Relaxed crystal structures

MoP2O8 (C2), relaxed in r2SCAN+U:
{"group": "C2", "cell": {"a": 7.545, "b": 7.474, "c": 4.925, "beta": 91.21}, "sites": [["Mo", "2a", 0, 0.567, 0], ["P", "4c", 0.1064, -0.0016, 0.7575], ["O", "2a", 0, 0.0853, 0], ["O", "2b", 0, 0.0701, 0.5], ["O", "4c", 0.2827, 0.0923, 0.7513], ["O", "4c", 0.1032, 0.8001, 0.7762], ["O", "4c", 0.108, 0.4298, 0.789]]}

MoP2O8 (P1), relaxed in r2SCAN+U:
{"group": "P1", "cell": {"a": 6.254, "b": 6.162, "c": 5.322, "alpha": 69.56, "beta": 52.25, "gamma": 78.5}, "sites": [["Mo", "1a", 0, 0, 0], ["P", "1a", 0.4238, 0.125, 0.0986], ["P", "1a", 0.2458, 0.5135, 0.7671], ["O", "1a", 0.7693, 0.9272, 0.4086], ["O", "1a", 0.2788, 0.0897, 0.4593], ["O", "1a", 0.3084, 0.9894, 0.0113], ["O", "1a", 0.7286, 0.0773, 0.9121], ["O", "1a", 0.0282, 0.3303, 0.9172], ["O", "1a", 0.075, 0.6946, 0.9634], ["O", "1a", 0.4078, 0.3896, 0.924], ["O", "1a", 0.4262, 0.6061, 0.4068]]}

MoP2O8 (P1), relaxed in r2SCANh:
{"group": "P1", "cell": {"a": 6.233, "b": 6.14, "c": 5.306, "alpha": 69.58, "beta": 52.35, "gamma": 78.55}, "sites": [["Mo", "1a", 0, 0, 0], ["P", "1a", 0.4238, 0.1253, 0.0986], ["P", "1a", 0.2462, 0.5138, 0.767], ["O", "1a", 0.772, 0.9277, 0.407], ["O", "1a", 0.2781, 0.0898, 0.459], ["O", "1a", 0.3093, 0.9902, 0.0093], ["O", "1a", 0.7286, 0.0776, 0.9132], ["O", "1a", 0.0292, 0.3304, 0.9163], ["O", "1a", 0.0752, 0.6953, 0.9631], ["O", "1a", 0.4079, 0.3898, 0.9239], ["O", "1a", 0.4262, 0.607, 0.4073]]}

MoP2O8 (C2), relaxed in r2SCANh:
{"group": "C2", "cell": {"a": 7.55, "b": 7.451, "c": 4.914, "beta": 91.45}, "sites": [["Mo", "2a", 0, 0.567, 0], ["P", "4c", 0.1061, -0.0014, 0.7582], ["O", "2a", 0, 0.0847, 0], ["O", "2b", 0, 0.0695, 0.5], ["O", "4c", 0.2818, 0.0924, 0.7536], ["O", "4c", 0.1029, 0.8003, 0.7772], ["O", "4c", 0.1052, 0.4297, 0.7885]]}

MoP2O8 (P1), relaxed in r2SCAN+U:
{"group": "P1", "cell": {"a": 6.37, "b": 6.167, "c": 5.232, "alpha": 109.2, "beta": 53.52, "gamma": 95.09}, "sites": [["Mo", "1a", 0, 0, 0], ["P", "1a", 0.4026, 0.0397, 0.197], ["P", "1a", 0.2324, 0.4561, 0.7724], ["O", "1a", 0.815, 0.0775, 0.4178], ["O", "1a", 0.2585, 0.9208, 0.4532], ["O", "1a", 0.3311, 0.996, 0.9542], ["O", "1a", 0.7044, 0.9831, 0.9773], ["O", "1a", 0.0347, 0.3105, 0.9878], ["O", "1a", 0.0521, 0.6693, 0.8739], ["O", "1a", 0.329, 0.3126, 0.3923], ["O", "1a", 0.4504, 0.5058, 0.794]]}
